Relaxed structures from a DFT study of these cases:
- Pt in place of one Si atom in the top plane of the Ni/Si-terminated NiSi(010) surface; axes b < a < c
- Pt in place of one Si atom 1.6 Å below the Ni/Si-terminated NiSi(010) surface; axes b < a < c
- Pt in place of one Si atom 3.3 Å below the Ni/Si-terminated NiSi(010) surface; axes b < a < c
- Pt in place of one Si atom 5.0 Å below the Ni/Si-terminated NiSi(010) surface; axes b < a < c

They can include metastable forms, forms that only their symmetry keeps from distorting, and reference structures, such as a clean host or a free molecule. Many lattices were held, and may come from another functional. Learned potentials proposed many of the starting structures, and made any amorphous part.

A slab (28 Ni, 1 Pt and 27 Si atoms), relaxed in rev-vdW-DF2 with the first 16 atoms held:
56
Lattice="7.6088 0 0 -0.6272 7.5829 0 0 0 23.6" pbc="T T F"
Ni 6.301 1.15 5.5
Ni 0.941 2.583 5.5
Si 3.208 2.787 5.5
Si 6.317 3.427 5.5
Ni 2.183 4.942 5.5
Ni 4.431 6.374 5.5
Si 6.699 6.578 5.5
Si 2.199 7.218 5.5
Si 4.782 0.365 7.181
Si 0.283 1.005 7.181
Ni 2.55 1.209 7.181
Ni 4.799 2.641 7.181
Si 0.664 4.156 7.181
Si 3.774 4.796 7.181
Ni 6.041 5 7.181
Ni 0.681 6.433 7.181
Si 3.191 2.79 8.832
Si 6.32 3.408 8.829
Si 6.688 6.583 8.838
Si 2.203 7.209 8.843
Ni 6.29 1.138 8.855
Ni 0.927 2.57 8.868
Ni 2.171 4.932 8.885
Ni 4.424 6.364 8.866
Si 4.787 0.378 10.523
Si 0.262 0.993 10.537
Ni 2.551 1.22 10.513
Ni 4.795 2.641 10.511
Si 0.64 4.138 10.533
Si 3.797 4.77 10.516
Ni 6.047 4.986 10.51
Ni 0.676 6.438 10.523
Ni 2.201 4.924 12.107
Si 6.657 6.616 12.149
Ni 0.919 2.539 12.169
Si 3.201 2.788 12.228
Si 6.29 3.376 12.195
Ni 4.406 6.391 12.179
Si 2.255 7.242 12.161
Ni 6.284 1.121 12.262
Ni 0.768 6.38 13.606
Ni 6.013 5.008 13.711
Si 0.626 4.141 13.752
Ni 2.509 1.181 13.862
Ni 4.766 2.719 13.927
Si 3.731 4.89 13.912
Si 4.752 0.414 13.952
Si 0.22 0.733 14.091
Ni 0.851 2.541 15.311
Si 3.079 2.899 15.433
Ni 1.989 4.913 15.395
Ni 6.21 1.281 15.485
Ni 4.269 6.452 15.511
Si 1.96 7.147 15.527
Si 6.521 3.782 15.614
Pt 6.932 6.375 15.732

A slab (28 Ni, 1 Pt and 27 Si atoms), relaxed in rev-vdW-DF2 with the first 16 atoms held:
56
Lattice="7.6088 0 0 -0.6272 7.5829 0 0 0 23.6" pbc="T T F"
Ni 6.301 1.15 5.5
Ni 0.941 2.583 5.5
Si 3.208 2.787 5.5
Si 6.317 3.427 5.5
Ni 2.183 4.942 5.5
Ni 4.431 6.374 5.5
Si 6.699 6.578 5.5
Si 2.199 7.218 5.5
Si 4.782 0.365 7.181
Si 0.283 1.005 7.181
Ni 2.55 1.209 7.181
Ni 4.799 2.641 7.181
Si 0.664 4.156 7.181
Si 3.774 4.796 7.181
Ni 6.041 5 7.181
Ni 0.681 6.433 7.181
Si 3.191 2.79 8.831
Si 6.32 3.409 8.83
Si 6.688 6.583 8.836
Si 2.205 7.21 8.842
Ni 6.29 1.139 8.855
Ni 0.927 2.57 8.866
Ni 2.172 4.932 8.886
Ni 4.424 6.364 8.867
Si 4.787 0.379 10.525
Si 0.264 0.994 10.537
Ni 2.551 1.219 10.514
Ni 4.795 2.642 10.51
Si 0.64 4.136 10.533
Si 3.798 4.773 10.517
Ni 6.048 4.989 10.511
Ni 0.677 6.438 10.518
Ni 2.2 4.927 12.106
Ni 0.918 2.536 12.174
Si 3.199 2.789 12.226
Si 6.292 3.378 12.193
Ni 4.408 6.394 12.182
Si 6.663 6.619 12.151
Si 2.253 7.241 12.163
Ni 6.286 1.122 12.26
Ni 0.769 6.383 13.616
Si 0.626 4.145 13.75
Ni 6.015 5.008 13.712
Ni 2.508 1.182 13.864
Ni 4.768 2.721 13.917
Si 3.731 4.881 13.905
Si 4.757 0.422 13.953
Si 0.219 0.732 14.103
Ni 0.854 2.55 15.307
Si 3.086 2.894 15.434
Ni 1.993 4.908 15.394
Ni 6.207 1.299 15.489
Ni 4.298 6.443 15.494
Si 2.013 7.139 15.514
Si 6.536 3.797 15.626
Pt 6.936 6.354 15.741

A slab (28 Ni, 1 Pt and 27 Si atoms), relaxed in rev-vdW-DF2 with the first 16 atoms held:
56
Lattice="7.6088 0 0 -0.6272 7.5829 0 0 0 23.6" pbc="T T F"
Ni 6.301 1.15 5.5
Ni 0.941 2.583 5.5
Si 3.208 2.787 5.5
Si 6.317 3.427 5.5
Ni 2.183 4.942 5.5
Ni 4.431 6.374 5.5
Si 6.699 6.578 5.5
Si 2.199 7.218 5.5
Si 4.782 0.365 7.181
Si 0.283 1.005 7.181
Ni 2.55 1.209 7.181
Ni 4.799 2.641 7.181
Si 0.664 4.156 7.181
Si 3.774 4.796 7.181
Ni 6.041 5 7.181
Ni 0.681 6.433 7.181
Si 3.188 2.768 8.833
Si 6.322 3.409 8.83
Si 2.195 7.216 8.847
Ni 6.295 1.14 8.868
Ni 0.928 2.568 8.868
Ni 2.166 4.932 8.857
Ni 4.427 6.367 8.885
Si 6.704 6.586 8.853
Si 4.751 0.384 10.519
Si 0.288 1.011 10.545
Ni 4.783 2.637 10.52
Si 0.64 4.17 10.515
Si 3.762 4.722 10.473
Ni 6.059 4.977 10.494
Ni 0.701 6.469 10.546
Ni 2.555 1.215 10.554
Ni 4.422 6.269 11.975
Ni 2.15 4.965 12.129
Ni 6.296 1.142 12.176
Ni 0.93 2.615 12.198
Si 6.298 3.39 12.186
Si 6.686 6.647 12.173
Si 3.206 2.753 12.263
Si 2.295 7.272 12.333
Si 3.74 4.856 13.742
Ni 6.015 5.064 13.675
Si 0.609 4.255 13.833
Si 0.26 1.081 13.924
Ni 4.806 2.61 13.908
Ni 0.606 6.523 13.918
Ni 2.542 1.264 14.017
Pt 4.318 7.459 14.222
Ni 0.914 2.715 15.414
Ni 2.108 4.961 15.376
Si 2.35 7.136 15.428
Si 3.219 3.017 15.55
Si 6.327 6.682 15.453
Ni 6.392 1.374 15.55
Si 6.393 3.607 15.589
Ni 4.666 5.034 15.798

A slab (28 Ni, 1 Pt and 27 Si atoms), relaxed in rev-vdW-DF2 with the first 16 atoms held:
56
Lattice="7.6088 0 0 -0.6272 7.5829 0 0 0 23.6" pbc="T T F"
Ni 6.301 1.15 5.5
Ni 0.941 2.583 5.5
Si 3.208 2.787 5.5
Si 6.317 3.427 5.5
Ni 2.183 4.942 5.5
Ni 4.431 6.374 5.5
Si 6.699 6.578 5.5
Si 2.199 7.218 5.5
Si 4.782 0.365 7.181
Si 0.283 1.005 7.181
Ni 2.55 1.209 7.181
Ni 4.799 2.641 7.181
Si 0.664 4.156 7.181
Si 3.774 4.796 7.181
Ni 6.041 5 7.181
Ni 0.681 6.433 7.181
Si 3.197 2.789 8.834
Si 6.323 3.404 8.826
Si 2.194 7.194 8.842
Ni 6.294 1.132 8.865
Ni 0.923 2.573 8.87
Ni 2.17 4.93 8.875
Ni 4.43 6.366 8.857
Si 6.713 6.58 8.859
Si 4.772 0.363 10.535
Si 0.257 0.982 10.542
Ni 2.538 1.213 10.478
Ni 4.8 2.634 10.513
Si 0.65 4.17 10.536
Si 3.795 4.77 10.5
Ni 6.059 4.991 10.486
Ni 0.679 6.463 10.606
Ni 2.213 4.947 12.139
Ni 4.395 6.313 12.121
Ni 6.269 1.134 12.206
Ni 0.92 2.549 12.151
Si 3.164 2.79 12.156
Si 6.303 3.415 12.183
Si 6.603 6.585 12.22
Si 2.325 7.299 12.208
Ni 0.746 6.452 13.638
Ni 4.72 2.799 13.732
Si 0.662 4.154 13.754
Si 0.233 0.925 13.924
Ni 2.511 1.26 13.875
Ni 6.125 4.949 13.921
Si 3.799 4.979 13.966
Ni 5.022 7.042 14.441
Si 2.793 7.084 15.055
Ni 0.889 2.612 15.364
Si 3.05 3.083 15.443
Ni 1.908 5.065 15.405
Si 6.322 3.109 15.48
Si -0.424 6.208 15.647
Pt 4.604 1.405 15.851
Ni 7.046 0.74 15.983

A slab (28 Ni, 1 Pt and 27 Si atoms), relaxed in rev-vdW-DF2 with the first 16 atoms held:
56
Lattice="7.6088 0 0 -0.6272 7.5829 0 0 0 23.6" pbc="T T F"
Ni 6.301 1.15 5.5
Ni 0.941 2.583 5.5
Si 3.208 2.787 5.5
Si 6.317 3.427 5.5
Ni 2.183 4.942 5.5
Ni 4.431 6.374 5.5
Si 6.699 6.578 5.5
Si 2.199 7.218 5.5
Si 4.782 0.365 7.181
Si 0.283 1.005 7.181
Ni 2.55 1.209 7.181
Ni 4.799 2.641 7.181
Si 0.664 4.156 7.181
Si 3.774 4.796 7.181
Ni 6.041 5 7.181
Ni 0.681 6.433 7.181
Ni 6.292 1.129 8.831
Si 3.187 2.798 8.834
Si 6.363 3.424 8.797
Si 6.661 6.587 8.821
Si 2.195 7.205 8.843
Ni 0.93 2.584 8.864
Ni 2.176 4.932 8.897
Ni 4.393 6.347 8.908
Ni 4.901 2.658 10.352
Si 4.704 0.404 10.521
Si 0.257 1.004 10.511
Ni 2.519 1.209 10.477
Ni 6.036 5.011 10.495
Ni 0.638 6.447 10.5
Si 0.662 4.155 10.561
Si 3.759 4.667 10.634
Ni 6.217 1.163 12.161
Ni 0.901 2.532 12.166
Si 6.226 3.419 12.162
Ni 2.136 5.032 12.183
Ni 4.367 6.44 12.203
Si 6.644 6.62 12.156
Si 2.133 7.314 12.236
Pt 3.485 2.652 12.503
Si 0.575 4.138 13.731
Si 3.853 4.698 13.734
Ni 6.075 5.076 13.771
Si 0.116 0.96 13.908
Ni 0.563 6.408 13.862
Si 4.712 0.56 13.961
Ni 2.351 0.989 14.083
Ni 5.402 2.737 14.316
Si 3.233 2.74 15.181
Ni 2.151 4.771 15.249
Ni 0.862 2.58 15.338
Ni 4.356 6.309 15.268
Si 2.219 6.977 15.493
Ni 6.349 0.902 15.629
Si 6.643 6.406 15.67
Si 6.693 3.887 15.841

A slab (28 Ni, 1 Pt and 27 Si atoms), relaxed in rev-vdW-DF2 with the first 16 atoms held:
56
Lattice="7.6088 0 0 -0.6272 7.5829 0 0 0 23.6" pbc="T T F"
Ni 6.301 1.15 5.5
Ni 0.941 2.583 5.5
Si 3.208 2.787 5.5
Si 6.317 3.427 5.5
Ni 2.183 4.942 5.5
Ni 4.431 6.374 5.5
Si 6.699 6.578 5.5
Si 2.199 7.218 5.5
Si 4.782 0.365 7.181
Si 0.283 1.005 7.181
Ni 2.55 1.209 7.181
Ni 4.799 2.641 7.181
Si 0.664 4.156 7.181
Si 3.774 4.796 7.181
Ni 6.041 5 7.181
Ni 0.681 6.433 7.181
Ni 0.944 2.452 8.739
Si 3.17 2.83 8.835
Ni 2.189 4.986 8.774
Si 2.191 7.247 8.845
Ni 6.27 1.163 8.877
Si 6.405 3.46 8.937
Ni 4.403 6.407 8.881
Si 6.676 6.58 8.876
Si 4.763 0.409 10.542
Si 0.273 1.084 10.55
Ni 2.552 1.251 10.539
Ni 5.853 5.052 10.527
Ni 0.679 6.567 10.525
Ni 4.735 2.687 10.554
Pt 0.627 4.046 10.636
Si 3.598 4.809 10.563
Si 6.394 3.426 12.137
Ni 6.271 1.133 12.223
Ni 4.413 6.42 12.196
Si 6.689 6.577 12.174
Si 3.143 2.819 12.268
Si 2.178 7.277 12.252
Ni 0.948 2.341 12.442
Ni 2.238 5.024 12.385
Si 4.797 0.363 13.928
Ni 4.82 2.65 13.859
Si 0.656 4.161 13.859
Si 3.854 4.821 13.925
Ni 6.073 4.996 13.859
Ni 0.644 6.434 13.916
Si 0.24 0.909 14.002
Ni 2.567 1.153 13.999
Ni 0.922 2.566 15.398
Ni 2.17 4.9 15.402
Ni 6.247 1.112 15.521
Si 3.184 2.86 15.477
Si 6.396 3.389 15.497
Ni 4.429 6.343 15.503
Si 6.668 6.596 15.606
Si 2.296 7.138 15.552
